Relaxed structures from a DFT study of self-trapped holes (a peroxide at charge +2) in amorphous In-Ga oxide (In:Ga = 2:1)

They can include metastable forms and reference structures, such as a clean host or a free molecule. Learned potentials proposed many of the starting structures, and made any amorphous part.

A periodic cell (Ga24In48O108, charge +2), relaxed in r2SCAN:
180
Lattice="13.109 0 0 0 13.109 0 0 0 13.109" pbc="T T T"
O 5.705 6.729 0.015
O 6.361 0.922 0.132
In 10.443 1.132 0.074
In 3.746 10.219 0.106
O 1.637 9.806 0.231
In 0.288 11.355 0.387
O 8.925 12.651 0.461
In 4.348 0.892 0.607
O 1.011 5.02 0.687
O 8.771 2.163 0.814
O 4.283 3.062 0.767
O 7.145 4.286 0.79
O 3.517 12.134 0.847
Ga 10.52 9.168 0.873
O 10.829 4.604 1.025
O 11.393 7.504 1.016
In 7.095 9.725 1.134
O 1.103 2.221 1.166
In 12.682 3.79 1.522
In 2.874 4.68 1.516
In 0.535 7.195 1.48
O 11.903 10.269 1.623
O 4.897 9.472 1.652
In 9.029 3.979 1.796
In 4.808 7.36 1.812
O 9.165 10.098 1.815
In 7.515 0.463 1.856
Ga 5.752 3.747 1.891
O 2.68 6.85 2.015
O 6.475 11.68 1.978
In 10.366 11.905 1.988
O 8.888 6.1 2.122
O 11.252 0.712 2.182
O 0.943 12.273 2.163
O 4.685 5.182 2.414
O 6.756 7.89 2.483
Ga 2.745 12.358 2.512
In 0.19 1.041 2.625
Ga 10.749 6.506 2.553
O 12.588 5.769 2.704
O 3.705 0.829 2.768
O 6.31 2.276 2.945
O 0.765 8.537 3.043
O 8.862 0.06 3.433
O 12.308 2.907 3.393
Ga 7.645 6.629 3.442
O 10.367 8.268 3.365
O 9.29 3.226 3.643
O 2.746 3.581 3.613
In 5.46 10.816 3.588
O 6.708 5.006 3.722
In 12.471 9.871 3.697
O 3.331 11.114 3.716
Ga 9.343 9.817 3.772
In 10.4 1.564 4.001
In 2.291 7.479 3.995
O 10.739 11.076 4
O 7.62 10.437 4.201
In 4.911 1.269 4.415
Ga 4.928 5.445 4.402
O 10.582 5.789 4.354
O 1.069 0.863 4.495
O 4.339 7.215 4.456
In 7.527 3.278 4.631
In 12.382 4.728 4.569
O 3.388 4.358 4.718
Ga 1.937 2.413 4.906
O 0.528 11.289 4.887
O 5.829 12.584 4.936
O 1.09 6.295 5.234
O 7.746 7.133 5.211
Ga 2.279 10.81 5.215
In 7.989 12.38 5.25
In 10.342 7.527 5.414
O 5.242 9.805 5.52
O 11.537 0.892 5.615
O 12.097 8.812 5.634
O 2.385 8.97 5.562
O 9.388 9.363 5.712
O 8.768 1.449 5.847
O 6.021 2.444 5.818
O 0.816 3.601 5.781
Ga 0.012 12.876 5.805
O 3.39 1.851 5.901
In 7.307 9.224 5.993
O 11.302 3.83 6.182
O 5.318 5.33 6.248
O 7.997 4.418 6.362
In 4.323 8.188 6.506
In 11.012 10.447 6.629
O 2.976 11.764 6.622
Ga 1.334 5.138 6.734
Ga 7.001 6.021 6.71
In 0.726 8.09 6.652
O 9.555 11.968 6.713
In 5.09 11.584 6.934
Ga 10.104 0.578 7.001
In 4.372 3.468 7.034
O 7.131 11.193 6.979
In 12.519 2.506 7.147
O 0.809 0.884 7.222
In 9.863 4.733 7.248
O 9.62 6.846 7.213
O 12.28 11.965 7.24
O 6.372 7.848 7.34
In 7.521 2.369 7.451
O 2.901 4.906 7.631
O 0.127 6.317 7.556
In 2.865 0.542 7.707
O 0.711 9.738 7.862
O 4.936 0.325 8.033
O 2.97 7.698 8
O 11.179 1.336 8.338
O 8.509 0.641 8.36
O 10.709 9.354 8.411
O 4.498 10.135 8.439
O 5.878 3.163 8.516
O 0.365 3.815 8.53
O 8.902 3.429 8.702
O 7.099 5.812 8.694
O 3.126 2.366 8.795
Ga 10.284 7.566 8.803
In 2.488 10.212 8.828
In 8.069 11.694 8.782
Ga 3.037 6.161 9.004
In 12.945 12.967 8.994
O 10.671 5.482 9.085
Ga 6.993 7.744 9.172
O 2.081 12.328 9.335
In 12.741 5.62 9.442
O 7.459 9.679 9.419
Ga 1.535 2.83 9.546
In 12.522 9.561 9.511
Ga 6.039 4.58 9.781
In 5.487 1.128 9.927
In 9.572 1.792 9.865
O 8.786 7.513 9.959
O 11.867 7.597 9.974
O 4.449 5.575 10.124
O 6.367 12.233 10.103
O 0.466 1.459 10.156
In 8.941 5.173 10.191
O 1.612 6.043 10.185
O 12.171 11.468 10.213
In 5.533 10.222 10.345
O 1.307 9.456 10.412
O 5.709 8.018 10.486
O 9.13 11.424 10.747
O 7.652 1.322 10.872
O 5.57 3.027 11.023
Ga 2.709 12.562 11.113
O 10.654 0.657 11.155
O 7.19 4.975 11.268
In 8.621 9.353 11.254
O 3.757 11.014 11.259
Ga 10.824 11.93 11.339
O 1.744 3.436 11.364
O 9.559 3.36 11.393
O 3.818 0.947 11.508
O 12.404 5.165 11.54
Ga 4.649 6.882 11.625
In 3.788 3.519 11.784
Ga 1.737 8.606 11.914
In 7.487 12.519 11.947
Ga 1.336 5.414 11.954
In 11.447 7.211 11.996
O 9.754 5.915 12.083
O 10.69 9.299 12.102
In 0.614 1.686 12.242
O 3.519 8.26 12.161
O 6.797 10.488 12.24
O 1.259 12.795 12.237
In 7.422 2.853 12.264
Ga 10.922 4.243 12.278
O 3.252 5.422 12.517
O 0.592 7.276 12.475
O 11.926 2.627 12.848
O 11.524 12.223 13.049
In 7.766 6.338 13.053
O 8.327 8.336 13.083

A periodic cell (Ga24In48O108, charge +2), relaxed in HSE06:
180
Lattice="13.109 0 0 0 13.109 0 0 0 13.109" pbc="T T T"
In 3.763 10.229 0.049
O 6.385 0.902 0.141
In 10.442 1.108 0.082
O 1.672 9.84 0.232
In 0.31 11.363 0.38
O 8.933 12.63 0.467
In 4.375 0.914 0.573
O 8.776 2.155 0.797
O 4.288 3.068 0.767
O 7.158 4.285 0.791
O 0.967 5.008 0.761
O 3.58 12.145 0.793
Ga 10.598 9.157 0.906
O 10.817 4.534 0.989
O 11.391 7.466 1.067
In 7.088 9.702 1.105
O 1.044 2.186 1.177
In 12.648 3.737 1.515
In 2.859 4.704 1.538
O 4.915 9.433 1.544
In 0.496 7.108 1.571
O 11.934 10.286 1.633
In 4.805 7.34 1.695
In 7.515 0.426 1.848
In 9.032 3.962 1.798
O 9.187 10.028 1.809
Ga 5.75 3.767 1.898
O 2.686 6.88 2.03
O 6.505 11.63 1.987
In 10.353 11.865 1.968
O 0.997 12.283 2.133
O 11.244 0.65 2.173
O 8.913 6.065 2.2
O 4.674 5.204 2.402
O 6.734 7.827 2.42
Ga 2.802 12.353 2.45
In 0.173 0.997 2.63
Ga 10.722 6.52 2.647
O 3.749 0.818 2.743
O 12.502 5.704 2.787
O 6.298 2.295 2.948
O 0.747 8.542 3.041
O 8.836 0.03 3.425
O 12.211 2.836 3.357
O 10.411 8.267 3.426
Ga 7.61 6.62 3.451
O 9.265 3.187 3.642
O 2.695 3.644 3.605
In 5.498 10.849 3.616
O 6.666 5.003 3.724
In 12.505 9.913 3.718
O 3.368 11.098 3.65
Ga 9.364 9.807 3.789
In 10.351 1.499 3.983
In 2.389 7.663 3.968
O 10.744 11.072 3.976
O 7.651 10.436 4.22
In 4.906 1.283 4.414
Ga 4.887 5.484 4.406
O 1.034 0.942 4.498
O 10.547 5.806 4.478
O 4.365 7.261 4.534
In 7.499 3.298 4.624
In 12.188 4.554 4.57
O 3.317 4.42 4.675
O 0.565 11.356 4.848
Ga 1.906 2.482 4.915
O 5.854 12.615 4.918
O 7.675 7.142 5.213
Ga 2.323 10.908 5.181
O 1.278 6.525 5.275
In 7.995 12.383 5.272
In 10.443 7.578 5.479
O 5.271 9.849 5.524
O 11.498 0.85 5.59
O 2.434 9.097 5.584
O 12.145 8.882 5.666
O 9.404 9.366 5.733
O 8.751 1.399 5.845
O 6.029 2.43 5.822
O 0.758 3.7 5.753
Ga 0.002 12.915 5.793
O 3.38 1.929 5.878
In 7.315 9.224 5.992
O 11.213 3.712 6.227
O 5.303 5.282 6.235
O 7.979 4.423 6.354
In 4.318 8.278 6.548
O 3.06 11.943 6.484
Ga 1.407 5.254 6.599
Ga 6.957 6.023 6.695
In 0.788 8.139 6.665
In 11.015 10.461 6.675
O 9.557 11.961 6.779
In 5.101 11.629 6.936
Ga 10.106 0.587 6.994
O 7.13 11.213 6.978
In 4.37 3.476 7.053
O 0.799 0.921 7.212
In 12.521 2.531 7.232
In 9.833 4.76 7.234
O 9.641 6.861 7.216
O 12.329 11.953 7.221
O 6.359 7.871 7.338
In 7.517 2.378 7.441
O 0.157 6.316 7.527
O 2.869 4.897 7.631
In 2.866 0.571 7.699
O 0.767 9.723 7.937
O 2.993 7.704 8.036
O 4.928 0.347 8.06
O 11.178 1.307 8.344
O 8.493 0.663 8.362
O 10.755 9.321 8.415
O 4.476 10.159 8.405
O 5.877 3.17 8.519
O 0.291 3.769 8.646
O 8.898 3.437 8.685
O 7.073 5.825 8.679
O 3.094 2.377 8.78
Ga 10.294 7.549 8.823
In 8.093 11.705 8.765
Ga 3.001 6.146 9.005
In 2.511 10.157 8.971
In 12.981 12.933 8.972
O 10.673 5.488 9.07
Ga 7.01 7.754 9.147
O 2.094 12.305 9.309
In 12.754 5.631 9.418
O 7.488 9.688 9.401
In 12.535 9.53 9.535
Ga 1.523 2.808 9.584
In 9.56 1.795 9.848
Ga 6.036 4.584 9.775
In 5.497 1.13 9.94
O 8.782 7.507 9.951
O 11.865 7.577 10.011
O 4.438 5.589 10.137
O 6.401 12.238 10.08
O 0.496 1.393 10.169
In 8.959 5.159 10.182
O 1.599 6.016 10.21
O 12.164 11.454 10.181
In 5.574 10.257 10.299
O 5.713 8.066 10.441
O 1.279 9.409 10.486
O 9.149 11.399 10.739
O 7.63 1.328 10.874
O 5.547 3.039 11.034
Ga 2.725 12.561 11.085
O 10.585 0.651 11.165
O 7.211 4.947 11.239
O 3.745 10.973 11.18
In 8.618 9.344 11.253
Ga 10.835 11.943 11.309
O 1.757 3.39 11.396
O 9.561 3.354 11.359
O 3.868 0.895 11.48
O 12.402 5.152 11.545
Ga 4.672 6.942 11.547
In 3.795 3.584 11.806
In 7.516 12.518 11.927
Ga 1.29 5.396 11.992
In 11.438 7.169 12.032
Ga 1.716 8.566 11.992
O 9.744 5.894 12.081
O 3.509 8.242 12.149
O 10.664 9.222 12.143
In 0.62 1.655 12.249
O 6.807 10.519 12.219
O 1.296 12.784 12.235
In 7.426 2.847 12.264
Ga 10.927 4.201 12.258
O 3.165 5.401 12.565
O 0.572 7.25 12.556
O 11.924 2.581 12.817
In 7.741 6.303 13.002
O 5.67 6.629 13.044
O 8.196 8.299 13.012
O 11.544 12.198 13.014

A periodic cell (Ga24In48O108, charge +1, net moment 1 μB), relaxed in r2SCAN:
180
Lattice="13.109 0 0 0 13.109 0 0 0 13.109" pbc="T T T"
O 8.309 8.326 0.004
O 6.351 0.909 0.145
In 10.45 1.143 0.092
O 5.665 6.721 0.087
O 1.6 9.823 0.212
In 3.704 10.217 0.201
In 0.295 11.403 0.426
O 8.93 12.67 0.494
In 4.336 0.86 0.622
O 0.958 5.038 0.59
O 4.27 3.013 0.725
O 8.769 2.177 0.796
O 7.11 4.27 0.809
Ga 10.521 9.166 0.902
O 3.471 12.14 0.944
O 10.829 4.626 1.039
O 11.39 7.498 1
O 1.035 2.186 1.142
In 7.08 9.711 1.173
In 0.519 7.197 1.406
In 2.821 4.664 1.464
In 12.704 3.818 1.552
O 11.898 10.29 1.627
O 4.872 9.45 1.716
In 9.018 3.981 1.789
O 9.16 10.112 1.823
In 7.498 0.469 1.881
Ga 5.704 3.69 1.881
O 2.639 6.835 1.945
In 4.792 7.317 1.924
O 6.46 11.676 2.012
In 10.362 11.915 2.005
O 8.863 6.09 2.135
O 11.245 0.709 2.186
O 0.919 12.318 2.21
O 4.612 5.079 2.436
Ga 10.751 6.482 2.534
O 6.754 7.897 2.519
Ga 2.713 12.43 2.612
In 0.168 1.099 2.712
O 12.617 5.785 2.685
O 3.698 0.894 2.813
O 6.315 2.249 2.95
O 1.874 3.498 3.036
O 0.743 8.546 2.978
O 10.352 8.26 3.334
O 8.856 0.072 3.45
O 12.156 2.918 3.382
Ga 7.624 6.616 3.467
O 9.243 3.237 3.64
In 5.458 10.79 3.628
In 12.493 9.892 3.687
O 6.653 5.023 3.774
Ga 9.351 9.813 3.774
O 3.348 11.166 3.78
In 2.211 7.434 3.93
In 10.385 1.596 4.005
O 10.751 11.073 4.007
O 7.632 10.444 4.219
O 10.624 5.78 4.334
O 4.273 7.113 4.265
Ga 4.84 5.316 4.443
O 1.131 0.965 4.518
In 4.928 1.255 4.472
In 7.507 3.303 4.643
In 12.45 4.729 4.55
Ga 2.166 2.596 4.741
O 3.719 3.912 4.893
O 0.577 11.293 4.878
O 5.832 12.549 4.982
O 1.111 6.231 5.236
O 7.817 7.166 5.209
Ga 2.302 10.737 5.246
In 7.995 12.39 5.266
In 10.339 7.515 5.388
O 2.397 8.89 5.5
O 5.249 9.697 5.545
O 11.573 0.907 5.594
O 12.114 8.799 5.592
O 0.885 3.578 5.744
O 9.423 9.369 5.706
Ga 0.083 12.91 5.771
O 8.802 1.481 5.865
O 3.371 1.659 5.913
O 6.061 2.428 5.853
In 7.348 9.247 6.018
O 11.36 3.878 6.194
O 5.295 5.708 6.285
O 7.984 4.46 6.37
In 4.426 7.897 6.381
In 0.739 8.062 6.605
In 11.04 10.463 6.59
Ga 7.074 6.095 6.739
O 2.974 11.615 6.722
O 9.578 11.988 6.681
Ga 1.293 5.074 6.802
Ga 10.123 0.59 6.99
In 4.302 3.434 6.981
O 7.158 11.193 7.008
In 5.107 11.509 6.988
In 12.565 2.475 7.057
In 9.874 4.718 7.247
O 9.636 6.841 7.204
O 12.314 11.968 7.194
O 0.825 0.856 7.252
O 6.491 7.907 7.4
In 7.504 2.37 7.474
O 0.114 6.331 7.547
O 2.91 4.934 7.636
In 2.884 0.499 7.698
O 0.724 9.711 7.808
O 3.059 7.731 7.965
O 4.961 0.294 8.054
O 11.194 1.358 8.314
O 8.512 0.637 8.371
O 5.84 3.254 8.449
O 10.736 9.367 8.374
O 0.395 3.835 8.457
O 4.553 10.204 8.586
O 8.894 3.428 8.698
O 7.143 5.837 8.738
In 2.524 10.192 8.724
O 3.124 2.351 8.769
Ga 10.289 7.59 8.784
In 8.052 11.71 8.833
Ga 3.061 6.201 8.989
In 12.952 12.962 8.965
O 10.658 5.482 9.085
Ga 7.021 7.784 9.226
O 2.093 12.315 9.347
In 12.724 5.625 9.423
Ga 1.531 2.826 9.501
In 12.552 9.568 9.468
O 7.47 9.717 9.493
Ga 6.022 4.611 9.76
In 5.475 1.103 9.946
In 9.59 1.805 9.864
O 8.823 7.549 9.973
O 11.869 7.617 9.953
O 0.436 1.478 10.118
O 4.462 5.63 10.12
O 1.608 6.057 10.143
In 8.923 5.2 10.194
O 12.168 11.47 10.186
O 6.373 12.248 10.166
O 1.346 9.487 10.356
In 5.535 10.228 10.458
O 5.772 8.021 10.582
O 9.145 11.453 10.78
O 7.675 1.336 10.887
O 5.568 3.023 10.973
Ga 2.705 12.549 11.119
O 10.684 0.685 11.16
O 1.727 3.43 11.32
O 7.17 4.977 11.287
In 8.627 9.374 11.303
Ga 10.848 11.953 11.333
O 9.562 3.386 11.381
O 3.794 11.062 11.393
O 3.803 0.958 11.515
O 12.38 5.18 11.501
Ga 4.642 6.882 11.668
In 3.774 3.461 11.76
Ga 1.333 5.425 11.9
Ga 1.738 8.646 11.874
In 11.427 7.231 11.97
In 7.505 12.541 11.984
O 9.736 5.93 12.093
O 10.678 9.306 12.127
In 0.565 1.697 12.193
O 3.51 8.281 12.153
O 1.251 12.823 12.237
In 7.419 2.878 12.253
Ga 10.915 4.27 12.285
O 6.829 10.506 12.294
O 0.577 7.315 12.407
O 3.25 5.388 12.477
O 11.917 2.655 12.853
O 11.533 12.24 13.044
In 7.728 6.337 13.077

A periodic cell (Ga24In48O108, charge +1, net moment 1 μB), relaxed in HSE06:
180
Lattice="13.109 0 0 0 13.109 0 0 0 13.109" pbc="T T T"
In 10.449 1.138 0.091
O 5.627 6.673 0.083
O 6.364 0.876 0.164
O 1.601 9.847 0.198
In 3.695 10.209 0.198
In 0.312 11.428 0.426
O 8.944 12.674 0.516
In 4.356 0.845 0.621
O 0.947 5.022 0.599
O 4.277 2.989 0.714
O 8.772 2.186 0.762
O 7.11 4.265 0.803
Ga 10.572 9.176 0.925
O 3.498 12.133 0.941
O 10.806 4.586 0.994
O 11.382 7.487 1.016
O 1.003 2.197 1.134
In 7.071 9.695 1.17
In 2.827 4.679 1.435
In 0.499 7.152 1.422
In 12.666 3.801 1.514
O 11.922 10.313 1.632
O 4.875 9.428 1.68
In 9.014 3.975 1.779
O 9.174 10.09 1.811
In 7.503 0.45 1.889
Ga 5.697 3.676 1.872
O 2.626 6.823 1.949
In 4.786 7.308 1.921
O 6.481 11.646 2.04
In 10.368 11.91 1.998
O 11.252 0.698 2.186
O 8.876 6.069 2.176
O 0.951 12.339 2.198
O 4.601 5.053 2.439
O 6.74 7.876 2.511
Ga 10.737 6.499 2.572
Ga 2.743 12.421 2.605
In 0.177 1.102 2.694
O 12.577 5.749 2.674
O 3.739 0.87 2.815
O 6.32 2.254 2.95
O 0.71 8.515 2.978
O 1.96 3.508 3.075
O 12.165 2.921 3.363
O 10.354 8.268 3.351
O 8.85 0.082 3.457
Ga 7.617 6.617 3.476
O 9.229 3.214 3.622
In 12.51 9.906 3.695
In 5.477 10.8 3.654
O 6.637 5.033 3.792
Ga 9.358 9.822 3.773
O 3.368 11.157 3.775
In 2.201 7.442 3.926
In 10.386 1.589 3.991
O 10.759 11.073 3.977
O 4.249 7.113 4.242
O 7.647 10.451 4.238
O 10.65 5.809 4.375
O 1.115 0.989 4.51
In 4.948 1.254 4.475
In 12.434 4.71 4.545
Ga 4.828 5.322 4.455
In 7.507 3.324 4.641
Ga 2.161 2.583 4.791
O 0.599 11.311 4.865
O 3.709 3.934 4.953
O 5.85 12.555 4.993
O 1.099 6.244 5.227
O 7.83 7.189 5.207
Ga 2.318 10.745 5.246
In 8 12.398 5.271
In 10.347 7.542 5.403
O 2.383 8.896 5.49
O 11.567 0.92 5.585
O 12.118 8.831 5.595
O 5.265 9.694 5.558
O 9.433 9.387 5.711
O 6.071 2.436 5.844
O 0.88 3.59 5.755
Ga 0.076 12.923 5.761
O 8.793 1.491 5.874
O 3.386 1.641 5.911
In 7.364 9.265 6.03
O 11.367 3.885 6.209
O 5.304 5.796 6.269
O 7.989 4.487 6.36
In 4.446 7.89 6.372
In 0.731 8.081 6.591
In 11.032 10.476 6.606
Ga 7.084 6.122 6.735
O 3.004 11.626 6.709
O 9.587 12.007 6.653
Ga 1.308 5.099 6.782
Ga 10.115 0.607 6.978
In 4.272 3.408 7.004
O 7.163 11.207 7.028
In 5.117 11.512 7.016
In 12.559 2.483 7.075
O 0.823 0.86 7.243
In 9.875 4.728 7.239
O 9.667 6.845 7.206
O 12.326 11.966 7.178
O 6.531 7.933 7.41
In 7.498 2.387 7.466
O 2.909 4.941 7.641
O 0.166 6.355 7.568
In 2.883 0.484 7.704
O 0.751 9.697 7.828
O 3.103 7.739 7.968
O 4.951 0.292 8.093
O 11.185 1.354 8.304
O 8.494 0.639 8.373
O 5.835 3.296 8.419
O 10.774 9.354 8.363
O 0.369 3.832 8.476
O 4.55 10.235 8.616
O 3.085 2.348 8.732
O 8.895 3.428 8.671
O 7.146 5.852 8.743
Ga 10.297 7.592 8.792
In 2.534 10.168 8.753
In 8.031 11.725 8.86
In 12.962 12.951 8.947
Ga 3.051 6.211 8.989
O 10.657 5.487 9.082
Ga 7.032 7.803 9.23
O 2.097 12.3 9.346
In 12.723 5.634 9.42
Ga 1.508 2.812 9.499
In 12.566 9.558 9.47
O 7.476 9.734 9.516
Ga 6.008 4.628 9.748
In 9.572 1.807 9.847
In 5.485 1.079 9.979
O 8.827 7.566 9.966
O 11.863 7.619 9.974
O 0.434 1.45 10.118
O 4.464 5.665 10.122
O 1.603 6.046 10.15
In 8.916 5.21 10.176
O 12.155 11.467 10.157
O 6.384 12.248 10.19
O 1.343 9.468 10.367
In 5.548 10.24 10.475
O 5.786 8.044 10.589
O 9.149 11.445 10.79
O 7.654 1.335 10.895
O 5.551 3.023 10.95
Ga 2.712 12.537 11.118
O 10.626 0.685 11.161
O 1.733 3.4 11.312
O 9.546 3.395 11.336
O 7.17 4.963 11.271
In 8.617 9.374 11.323
Ga 10.852 11.968 11.314
O 3.802 11.052 11.399
O 3.825 0.935 11.511
O 12.371 5.178 11.495
Ga 4.65 6.909 11.651
In 3.771 3.439 11.765
Ga 1.322 5.409 11.902
Ga 1.72 8.635 11.893
In 11.405 7.212 11.984
In 7.527 12.542 11.999
O 9.717 5.923 12.078
O 3.491 8.268 12.149
In 0.568 1.693 12.197
In 7.431 2.889 12.235
O 10.647 9.265 12.157
O 1.269 12.829 12.237
Ga 10.902 4.25 12.252
O 6.844 10.53 12.307
O 0.563 7.307 12.432
O 3.222 5.342 12.474
O 11.901 2.634 12.808
In 7.69 6.318 13.044
O 11.548 12.239 13.021
O 8.21 8.299 13.078
